Relaxed structures from a DFT study of the reaction Cl* + H* → HCl(g) (recombinative desorption) at neighbouring atoms of two dimers in one row (Ge-Cl and Ge-H) on otherwise clean Ge(001)-2×1, strained by −1.5% in its plane

They can include metastable forms and reference structures, such as a clean host or a free molecule. Learned potentials proposed many of the starting structures, and made any amorphous part.

A slab (ClGe112H35), relaxed in r2SCAN+rVV10 with the first 64 atoms held:
148
Lattice="15.761 0 0 0 15.761 0 0 0 25" pbc="T T F"
H 1.97 0.81 6
H 5.91 0.81 6
H 9.851 0.81 6
H 13.791 0.81 6
H 1.97 3.13 6
H 5.91 3.13 6
H 9.851 3.13 6
H 13.791 3.13 6
H 1.97 4.751 6
H 5.91 4.751 6
H 9.851 4.751 6
H 13.791 4.751 6
H 1.97 7.07 6
H 5.91 7.07 6
H 9.851 7.07 6
H 13.791 7.07 6
H 1.97 8.691 6
H 5.91 8.691 6
H 9.851 8.691 6
H 13.791 8.691 6
H 1.97 11.01 6
H 5.91 11.01 6
H 9.851 11.01 6
H 13.791 11.01 6
H 1.97 12.631 6
H 5.91 12.631 6
H 9.851 12.631 6
H 13.791 12.631 6
H 1.97 14.951 6
H 5.91 14.951 6
H 9.851 14.951 6
H 13.791 14.951 6
Ge 1.97 1.97 7.013
Ge 5.91 1.97 7.013
Ge 9.851 1.97 7.013
Ge 13.791 1.97 7.013
Ge 1.97 5.91 7.013
Ge 5.91 5.91 7.013
Ge 9.851 5.91 7.013
Ge 13.791 5.91 7.013
Ge 1.97 9.851 7.013
Ge 5.91 9.851 7.013
Ge 9.851 9.851 7.013
Ge 13.791 9.851 7.013
Ge 1.97 13.791 7.013
Ge 5.91 13.791 7.013
Ge 9.851 13.791 7.013
Ge 13.791 13.791 7.013
Ge 0 1.97 8.442
Ge 3.94 1.97 8.442
Ge 7.88 1.97 8.442
Ge 11.821 1.97 8.442
Ge 0 5.91 8.442
Ge 3.94 5.91 8.442
Ge 7.88 5.91 8.442
Ge 11.821 5.91 8.442
Ge 0 9.851 8.442
Ge 3.94 9.851 8.442
Ge 7.88 9.851 8.442
Ge 11.821 9.851 8.442
Ge 0 13.791 8.442
Ge 3.94 13.791 8.442
Ge 7.88 13.791 8.442
Ge 11.821 13.791 8.442
Ge 3.996 0.001 9.867
Ge 7.867 0.004 9.864
Ge 11.876 0.001 9.871
Ge 15.741 0 9.869
Ge 3.958 3.94 9.867
Ge 7.824 3.939 9.871
Ge 11.834 3.937 9.863
Ge 15.707 3.939 9.866
Ge 3.998 7.879 9.869
Ge 7.861 7.879 9.862
Ge 11.868 7.88 9.868
Ge 15.745 7.881 9.868
Ge 3.954 11.821 9.866
Ge 7.834 11.821 9.867
Ge 11.842 11.822 9.861
Ge 15.704 11.822 9.869
Ge 1.993 0 11.209
Ge 1.947 3.941 11.21
Ge 9.83 3.94 11.213
Ge 1.995 7.882 11.212
Ge 9.864 7.884 11.208
Ge 1.945 11.821 11.213
Ge 9.839 11.816 11.205
Ge 9.871 15.757 11.214
Ge 5.938 0.007 11.375
Ge 5.884 3.944 11.386
Ge 13.765 3.932 11.372
Ge 5.937 7.874 11.382
Ge 13.81 7.886 11.376
Ge 5.889 11.82 11.371
Ge 13.766 11.829 11.381
Ge 13.814 15.753 11.39
Ge 1.971 1.97 12.616
Ge 9.85 1.968 12.628
Ge 1.973 5.91 12.619
Ge 9.818 5.908 12.599
Ge 1.973 9.851 12.622
Ge 9.856 9.851 12.593
Ge 1.971 13.793 12.618
Ge 9.886 13.789 12.596
Ge 13.812 5.905 12.833
Ge 5.897 9.855 12.842
Ge 13.799 9.854 12.848
Ge 5.895 13.794 12.837
Ge 5.909 1.97 12.858
Ge 13.794 1.97 12.856
Ge 5.918 5.907 12.867
Ge 13.775 13.79 12.873
Ge 7.976 9.88 14.141
Ge 3.861 1.839 14.217
Ge 11.751 1.823 14.23
Ge 0.08 2.101 14.217
Ge 7.951 2.122 14.234
Ge 0.08 5.773 14.22
Ge 7.981 5.783 14.203
Ge 11.743 5.924 14.152
Ge 3.866 6.049 14.22
Ge 3.865 9.716 14.224
Ge 11.722 9.859 14.156
Ge 0.077 9.984 14.219
Ge 0.074 13.652 14.215
Ge 7.969 13.772 14.15
Ge 3.862 13.928 14.221
Ge 11.708 13.885 14.211
Ge 8.917 0.054 15.046
Ge 2.961 3.945 15.02
Ge 0.983 7.88 15.017
Ge 2.964 11.821 15.022
Ge 0.978 15.755 15.02
Ge 10.784 3.888 15.052
Ge 8.588 7.853 15.35
Ge 11.083 7.887 15.436
Ge 8.645 11.822 15.45
Ge 11.131 11.849 15.428
Ge 3.36 0.004 15.862
Ge 0.581 3.935 15.861
Ge 8.406 3.964 15.878
Ge 3.363 7.879 15.869
Ge 0.583 11.821 15.86
Ge 11.293 15.733 15.857
H 11.61 7.864 16.877
H 8.05 11.837 16.864
H 11.653 11.811 16.873
Cl 7.82 7.913 17.403

A slab (ClGe112H33), relaxed in r2SCAN+rVV10 with the first 64 atoms held:
146
Lattice="15.761 0 0 0 15.761 0 0 0 25" pbc="T T F"
H 1.97 0.81 6
H 5.91 0.81 6
H 9.851 0.81 6
H 13.791 0.81 6
H 1.97 3.13 6
H 5.91 3.13 6
H 9.851 3.13 6
H 13.791 3.13 6
H 1.97 4.751 6
H 5.91 4.751 6
H 9.851 4.751 6
H 13.791 4.751 6
H 1.97 7.07 6
H 5.91 7.07 6
H 9.851 7.07 6
H 13.791 7.07 6
H 1.97 8.691 6
H 5.91 8.691 6
H 9.851 8.691 6
H 13.791 8.691 6
H 1.97 11.01 6
H 5.91 11.01 6
H 9.851 11.01 6
H 13.791 11.01 6
H 1.97 12.631 6
H 5.91 12.631 6
H 9.851 12.631 6
H 13.791 12.631 6
H 1.97 14.951 6
H 5.91 14.951 6
H 9.851 14.951 6
H 13.791 14.951 6
Ge 1.97 1.97 7.013
Ge 5.91 1.97 7.013
Ge 9.851 1.97 7.013
Ge 13.791 1.97 7.013
Ge 1.97 5.91 7.013
Ge 5.91 5.91 7.013
Ge 9.851 5.91 7.013
Ge 13.791 5.91 7.013
Ge 1.97 9.851 7.013
Ge 5.91 9.851 7.013
Ge 9.851 9.851 7.013
Ge 13.791 9.851 7.013
Ge 1.97 13.791 7.013
Ge 5.91 13.791 7.013
Ge 9.851 13.791 7.013
Ge 13.791 13.791 7.013
Ge 0 1.97 8.442
Ge 3.94 1.97 8.442
Ge 7.88 1.97 8.442
Ge 11.821 1.97 8.442
Ge 0 5.91 8.442
Ge 3.94 5.91 8.442
Ge 7.88 5.91 8.442
Ge 11.821 5.91 8.442
Ge 0 9.851 8.442
Ge 3.94 9.851 8.442
Ge 7.88 9.851 8.442
Ge 11.821 9.851 8.442
Ge 0 13.791 8.442
Ge 3.94 13.791 8.442
Ge 7.88 13.791 8.442
Ge 11.821 13.791 8.442
Ge 3.992 0.003 9.863
Ge 7.863 -0.001 9.864
Ge 11.88 0 9.868
Ge 15.748 0.002 9.861
Ge 3.955 3.941 9.869
Ge 7.822 3.941 9.874
Ge 11.831 3.936 9.866
Ge 15.698 3.941 9.87
Ge 4.002 7.878 9.867
Ge 7.873 7.883 9.873
Ge 11.88 7.881 9.871
Ge 15.752 7.879 9.864
Ge 3.954 11.82 9.865
Ge 7.827 11.82 9.868
Ge 11.844 11.821 9.86
Ge 15.703 11.82 9.869
Ge 1.993 0.002 11.208
Ge 9.874 0.003 11.207
Ge 1.941 3.943 11.21
Ge 9.828 3.946 11.218
Ge 2 7.879 11.21
Ge 9.885 7.871 11.225
Ge 1.945 11.817 11.211
Ge 9.838 11.803 11.202
Ge 5.93 0.015 11.37
Ge 13.823 0.01 11.375
Ge 13.756 3.945 11.382
Ge 5.88 3.954 11.389
Ge 5.937 7.869 11.381
Ge 13.826 7.871 11.374
Ge 5.884 11.814 11.377
Ge 13.762 11.817 11.381
Ge 1.966 1.971 12.616
Ge 9.848 1.963 12.623
Ge 1.97 5.911 12.622
Ge 9.823 5.901 12.632
Ge 1.968 9.849 12.62
Ge 9.831 9.858 12.622
Ge 1.967 13.792 12.611
Ge 9.853 13.777 12.591
Ge 5.886 9.842 12.844
Ge 13.793 9.838 12.843
Ge 5.868 13.8 12.824
Ge 13.806 13.8 12.837
Ge 5.899 1.977 12.853
Ge 13.785 1.975 12.854
Ge 5.924 5.914 12.881
Ge 13.77 5.91 12.861
Ge 7.929 13.796 14.146
Ge 3.854 1.845 14.218
Ge 11.738 1.865 14.221
Ge 0.071 2.108 14.215
Ge 7.94 2.15 14.222
Ge 0.065 5.778 14.21
Ge 7.984 5.828 14.224
Ge 3.865 6.053 14.224
Ge 11.723 6.068 14.225
Ge 11.751 9.643 14.203
Ge 3.857 9.709 14.227
Ge 7.946 9.805 14.168
Ge 0.071 9.977 14.212
Ge 0.079 13.658 14.212
Ge 3.848 13.928 14.22
Ge 11.755 13.96 14.183
Ge 0.974 0.005 15.017
Ge 8.885 0.078 15.036
Ge 2.955 3.952 15.023
Ge 10.812 3.967 15.02
Ge 0.978 7.875 15.019
Ge 2.955 11.816 15.018
Ge 11.045 11.803 14.996
Ge 8.709 7.845 15.419
Ge 8.587 11.81 15.388
Ge 3.354 0.008 15.861
Ge 11.268 0.011 15.859
Ge 0.57 3.945 15.854
Ge 8.436 3.979 15.859
Ge 3.357 7.879 15.877
Ge 11.238 7.873 15.91
Ge 0.572 11.817 15.852
H 8.226 11.855 16.877
Cl 7.659 7.903 17.36
